Relaxed crystal structures

V2O3(SeO4)2 (C2/c), relaxed in r2SCAN:
{"group": "C2/c", "cell": {"a": 15.398, "b": 5.567, "c": 9.815, "beta": 111.54}, "sites": [["V", "8f", 0.1214, 0.0863, 0.2933], ["Se", "8f", 0.1467, 0.3647, 0.5995], ["O", "4e", 0, 0.1123, 0.25], ["O", "8f", 0.0909, 0.4059, 0.1254], ["O", "8f", 0.0956, 0.1095, 0.6181], ["O", "8f", 0.1474, 0.3634, 0.4306], ["O", "8f", 0.1514, 0.1157, 0.9113], ["O", "8f", 0.2445, 0.151, 0.2805]]}

YV3O9 (C2221), relaxed in r2SCAN:
{"group": "C222_1", "cell": {"a": 8.782, "b": 11.583, "c": 7.451}, "sites": [["Y", "4a", 0.1018, 0, 0], ["V", "4a", 0.7449, 0, 0], ["V", "8c", 0.032, 0.3222, 0.4679], ["O", "4b", 0, 0.3734, 0.25], ["O", "8c", 0.0163, 0.1807, 0.4741], ["O", "8c", 0.1263, 0.3877, 0.9234], ["O", "8c", 0.1419, 0.0228, 0.6781], ["O", "8c", 0.2, 0.372, 0.5331]]}
